Relaxed crystal structures

K2LaRu2O7 (I4/mmm), relaxed in r2SCAN:
{"group": "I4/mmm", "cell": {"a": 3.946, "c": 21.084}, "sites": [["La", "2b", 0, 0, 0.5], ["K", "4e", 0, 0, 0.3123], ["Ru", "4e", 0, 0, 0.0969], ["O", "2a", 0, 0, 0], ["O", "8g", 0, 0.5, 0.0835], ["O", "4e", 0, 0, 0.1833]]}
